Relaxed crystal structures

Sr3CrO5 (P4/ncc), relaxed in r2SCAN:
{"group": "P4/ncc", "origin": 2, "cell": {"a": 7.007, "c": 11.218}, "sites": [["Sr", "8f", 0.9393, 0.0607, 0.25], ["Sr", "4c", 0.25, 0.25, 0.0083], ["Cr", "4b", 0.75, 0.25, 0], ["O", "4c", 0.25, 0.25, 0.2902], ["O", "16g", 0.4222, 0.845, 0.902]]}

SrO2 (I4/mmm), relaxed in MS2:
{"group": "I4/mmm", "cell": {"a": 3.527, "c": 6.73}, "sites": [["Sr", "2a", 0, 0, 0], ["O", "4e", 0, 0, 0.3873]]}

Sr3Cd3Si4O14 (Cm), relaxed in r2SCAN:
{"group": "Cm", "cell": {"a": 11.512, "b": 11.655, "c": 5.235, "beta": 86.22}, "sites": [["Cd", "2a", 0.08, 0, 0.5], ["Sr", "2a", 0.4392, 0, 0.6153], ["Sr", "4b", 0.7719, 0.1698, 0.5756], ["Cd", "4b", 0.0399, 0.2326, 0.0696], ["Si", "2a", 0.9169, 0, 0.9653], ["Si", "2a", 0.6406, 0, 0.0191], ["Si", "4b", 0.2936, 0.1338, 0.1428], ["O", "2a", 0.3327, 0, 0.199], ["O", "2a", 0.7787, 0, 0.8953], ["O", "2a", 0.9217, 0, 0.2709], ["O", "2a", 0.6362, 0, 0.3252], ["O", "4b", 0.2907, 0.1548, 0.8422], ["O", "4b", 0.9715, 0.1102, 0.8063], ["O", "4b", 0.5886, 0.1108, 0.8746], ["O", "4b", 0.1678, 0.1549, 0.3065], ["O", "4b", 0.3881, 0.2069, 0.2916]]}

Sr3Cd3Si4O14 (P1), relaxed in r2SCAN:
{"group": "P1", "cell": {"a": 8.269, "b": 8.112, "c": 5.238, "alpha": 91.68, "beta": 86.4, "gamma": 89.43}, "sites": [["Cd", "1a", 0.08, 0.92, 0.5], ["Sr", "1a", 0.4557, 0.5781, 0.6183], ["Sr", "1a", 0.9525, 0.412, 0.5808], ["Sr", "1a", 0.614, 0.0688, 0.5702], ["Cd", "1a", 0.2799, 0.1901, 0.055], ["Cd", "1a", 0.8046, 0.7376, 0.0827], ["Si", "1a", 0.9189, 0.086, 0.9625], ["Si", "1a", 0.6471, 0.3661, 0.0195], ["Si", "1a", 0.4298, 0.8434, 0.1539], ["Si", "1a", 0.1624, 0.5784, 0.125], ["O", "1a", 0.3347, 0.6666, 0.1974], ["O", "1a", 0.7854, 0.229, 0.8942], ["O", "1a", 0.9157, 0.0705, 0.2674], ["O", "1a", 0.6411, 0.3684, 0.3255], ["O", "1a", 0.4597, 0.8775, 0.8569], ["O", "1a", 0.1498, 0.5762, 0.8212], ["O", "1a", 0.0853, 0.1407, 0.8046], ["O", "1a", 0.8616, 0.923, 0.8017], ["O", "1a", 0.7073, 0.5324, 0.8751], ["O", "1a", 0.4867, 0.3084, 0.8764], ["O", "1a", 0.3229, 0.9892, 0.3142], ["O", "1a", 0.0164, 0.6818, 0.2923], ["O", "1a", 0.5904, 0.8149, 0.3126], ["O", "1a", 0.1675, 0.4007, 0.2554]]}

Sr7Mg5Si8O28 (Cm), relaxed in MS2:
{"group": "Cm", "cell": {"a": 11.173, "b": 11.321, "c": 10.275, "beta": 87.94}, "sites": [["Mg", "2a", 0.06, 0, 0.23], ["Sr", "2a", 0.4241, 0, 0.2574], ["Sr", "4b", 0.7618, 0.1674, 0.2428], ["Mg", "4b", 0.0061, 0.2558, -0.0022], ["Si", "2a", 0.9199, 0, 0.4561], ["Si", "2a", 0.6364, 0, 0.4704], ["Si", "4b", 0.247, 0.1351, 0.0326], ["O", "2a", 0.2184, 0, 0.0973], ["O", "2a", 0.7783, 0, 0.4097], ["O", "2a", 0.9127, 0, 0.1247], ["O", "2a", 0.6219, 0, 0.1267], ["O", "4b", 0.2862, 0.1501, 0.3723], ["O", "4b", 0.9816, 0.1117, 0.377], ["O", "4b", 0.5803, 0.1153, 0.4008], ["O", "4b", 0.1362, 0.206, 0.1026], ["O", "4b", 0.3703, 0.1796, 0.0967], ["Sr", "2a", 0.1046, 0, 0.7467], ["Sr", "2a", 0.4335, 0, 0.7534], ["Sr", "4b", 0.7649, 0.1669, 0.7461], ["Mg", "4b", 0.0239, 0.2444, 0.4916], ["Si", "2a", 0.907, 0, 0.9677], ["Si", "2a", 0.625, 0, 0.9712], ["Si", "4b", 0.2769, 0.1408, 0.5267], ["O", "2a", 0.281, 0, 0.5758], ["O", "2a", 0.7675, 0, 0.9186], ["O", "2a", 0.9195, 0, 0.6117], ["O", "2a", 0.6361, 0, 0.6267], ["O", "4b", 0.2565, 0.1335, 0.8761], ["O", "4b", 0.9609, 0.1177, 0.8973], ["O", "4b", 0.5714, 0.1145, 0.8969], ["O", "4b", 0.1546, 0.1911, 0.598], ["O", "4b", 0.3891, 0.1994, 0.6015]]}

Sr3Zn3Ge4O14 (P1), relaxed in MS2:
{"group": "P1", "cell": {"a": 8.094, "b": 8.078, "c": 5.3, "alpha": 93.44, "beta": 89.78, "gamma": 87.93}, "sites": [["Zn", "1a", 0.13, 0.96, 0.508], ["Sr", "1a", 0.3972, 0.5208, 0.5812], ["Sr", "1a", 0.9024, 0.3664, 0.5611], ["Sr", "1a", 0.5916, 0.0043, 0.5805], ["Zn", "1a", 0.2553, 0.1928, 0.0611], ["Zn", "1a", 0.7255, 0.6834, 0.0663], ["Ge", "1a", 0.9092, 0.024, 0.0121], ["Ge", "1a", 0.6145, 0.3181, 0.026], ["Ge", "1a", 0.3688, 0.8268, 0.1267], ["Ge", "1a", 0.0933, 0.5474, 0.1266], ["O", "1a", 0.1974, 0.7263, 0.2671], ["O", "1a", 0.7884, 0.1938, 0.897], ["O", "1a", 0.927, 0.0458, 0.3425], ["O", "1a", 0.6109, 0.3107, 0.3512], ["O", "1a", 0.3913, 0.8186, 0.8034], ["O", "1a", 0.1227, 0.5134, 0.8059], ["O", "1a", 0.0979, 0.0541, 0.8518], ["O", "1a", 0.7996, 0.8612, 0.8748], ["O", "1a", 0.6468, 0.4963, 0.8594], ["O", "1a", 0.446, 0.2309, 0.86], ["O", "1a", 0.3219, 0.02, 0.302], ["O", "1a", 0.8952, 0.5754, 0.254], ["O", "1a", 0.5396, 0.7474, 0.2927], ["O", "1a", 0.1799, 0.3771, 0.2854]]}

Sr7Mg5Si8O28 (P1), relaxed in MS2:
{"group": "P1", "cell": {"a": 7.934, "b": 7.986, "c": 10.276, "alpha": 91.09, "beta": 88.71, "gamma": 89.18}, "sites": [["Mg", "1a", 0.112, 0.982, 0.225], ["Sr", "1a", 0.4256, 0.5775, 0.2596], ["Sr", "1a", 0.9336, 0.4118, 0.2448], ["Sr", "1a", 0.6053, 0.0725, 0.248], ["Mg", "1a", 0.2671, 0.2486, 0.9998], ["Mg", "1a", 0.7526, 0.7417, 0.9983], ["Si", "1a", 0.9246, 0.0862, 0.4584], ["Si", "1a", 0.6411, 0.3695, 0.4722], ["Si", "1a", 0.3833, 0.8896, 0.0368], ["Si", "1a", 0.1187, 0.6134, 0.0308], ["O", "1a", 0.2234, 0.7761, 0.0975], ["O", "1a", 0.7851, 0.2309, 0.4122], ["O", "1a", 0.9278, 0.0971, 0.1268], ["O", "1a", 0.6214, 0.3757, 0.1294], ["O", "1a", 0.4285, 0.8723, 0.372], ["O", "1a", 0.1415, 0.5621, 0.3761], ["O", "1a", 0.0995, 0.1405, 0.3815], ["O", "1a", 0.8689, 0.9167, 0.382], ["O", "1a", 0.6968, 0.5418, 0.4024], ["O", "1a", 0.4699, 0.3078, 0.4031], ["O", "1a", 0.3268, 0.0647, 0.115], ["O", "1a", 0.9318, 0.6417, 0.0917], ["O", "1a", 0.5556, 0.8194, 0.0999], ["O", "1a", 0.2001, 0.4485, 0.098], ["Sr", "1a", 0.1093, 0.9003, 0.7486], ["Sr", "1a", 0.4346, 0.5654, 0.7538], ["Sr", "1a", 0.9367, 0.4053, 0.7481], ["Sr", "1a", 0.6038, 0.0722, 0.747], ["Mg", "1a", 0.2735, 0.2287, 0.4971], ["Mg", "1a", 0.7838, 0.7374, 0.4922], ["Si", "1a", 0.9147, 0.0991, 0.9702], ["Si", "1a", 0.6277, 0.3765, 0.9738], ["Si", "1a", 0.4184, 0.87, 0.5272], ["Si", "1a", 0.1402, 0.5863, 0.5298], ["O", "1a", 0.2835, 0.7246, 0.5776], ["O", "1a", 0.7753, 0.2396, 0.9215], ["O", "1a", 0.9269, 0.089, 0.6144], ["O", "1a", 0.6403, 0.3684, 0.6286], ["O", "1a", 0.393, 0.8913, 0.881], ["O", "1a", 0.1371, 0.6095, 0.8745], ["O", "1a", 0.0852, 0.1602, 0.8963], ["O", "1a", 0.8482, 0.9278, 0.9023], ["O", "1a", 0.6804, 0.5475, 0.9003], ["O", "1a", 0.4623, 0.3088, 0.8988], ["O", "1a", 0.3485, 0.0408, 0.6004], ["O", "1a", 0.9666, 0.657, 0.5998], ["O", "1a", 0.5915, 0.8168, 0.5998], ["O", "1a", 0.1968, 0.4179, 0.607]]}

Sr7Mg5Si8O28 (P1), relaxed in r2SCAN:
{"group": "P1", "cell": {"a": 7.947, "b": 7.992, "c": 10.281, "alpha": 91.09, "beta": 89.04, "gamma": 89.15}, "sites": [["Mg", "1a", 0.112, 0.982, 0.225], ["Sr", "1a", 0.4155, 0.5739, 0.2598], ["Sr", "1a", 0.9233, 0.4103, 0.2442], ["Sr", "1a", 0.5981, 0.0677, 0.2502], ["Mg", "1a", 0.2598, 0.2463, 0.9994], ["Mg", "1a", 0.7447, 0.7391, 0.9988], ["Si", "1a", 0.9135, 0.0834, 0.4597], ["Si", "1a", 0.6313, 0.3673, 0.4724], ["Si", "1a", 0.377, 0.8864, 0.0366], ["Si", "1a", 0.1112, 0.6105, 0.0307], ["O", "1a", 0.2175, 0.7728, 0.096], ["O", "1a", 0.7778, 0.2319, 0.4137], ["O", "1a", 0.924, 0.094, 0.1274], ["O", "1a", 0.613, 0.374, 0.1296], ["O", "1a", 0.4126, 0.8721, 0.3722], ["O", "1a", 0.1311, 0.5586, 0.3761], ["O", "1a", 0.0893, 0.1337, 0.3838], ["O", "1a", 0.85, 0.916, 0.3856], ["O", "1a", 0.6838, 0.5402, 0.4028], ["O", "1a", 0.4607, 0.303, 0.4037], ["O", "1a", 0.3214, 0.062, 0.1139], ["O", "1a", 0.9251, 0.639, 0.0912], ["O", "1a", 0.5486, 0.8164, 0.1007], ["O", "1a", 0.1919, 0.4453, 0.0978], ["Sr", "1a", 0.0999, 0.8976, 0.7492], ["Sr", "1a", 0.426, 0.563, 0.7536], ["Sr", "1a", 0.9281, 0.4015, 0.7481], ["Sr", "1a", 0.5949, 0.0691, 0.7473], ["Mg", "1a", 0.2641, 0.2255, 0.4976], ["Mg", "1a", 0.7714, 0.7343, 0.4937], ["Si", "1a", 0.9075, 0.0964, 0.971], ["Si", "1a", 0.6198, 0.374, 0.9742], ["Si", "1a", 0.4058, 0.8678, 0.5274], ["Si", "1a", 0.1295, 0.5831, 0.5298], ["O", "1a", 0.2718, 0.7223, 0.5771], ["O", "1a", 0.7678, 0.2374, 0.9238], ["O", "1a", 0.9169, 0.0864, 0.6156], ["O", "1a", 0.6305, 0.3667, 0.6286], ["O", "1a", 0.3863, 0.8879, 0.8812], ["O", "1a", 0.1284, 0.606, 0.8745], ["O", "1a", 0.077, 0.1568, 0.8969], ["O", "1a", 0.8402, 0.9254, 0.9035], ["O", "1a", 0.6714, 0.545, 0.901], ["O", "1a", 0.4546, 0.3061, 0.899], ["O", "1a", 0.3382, 0.0382, 0.6016], ["O", "1a", 0.9561, 0.6526, 0.5991], ["O", "1a", 0.5792, 0.8139, 0.5994], ["O", "1a", 0.1869, 0.4149, 0.6066]]}
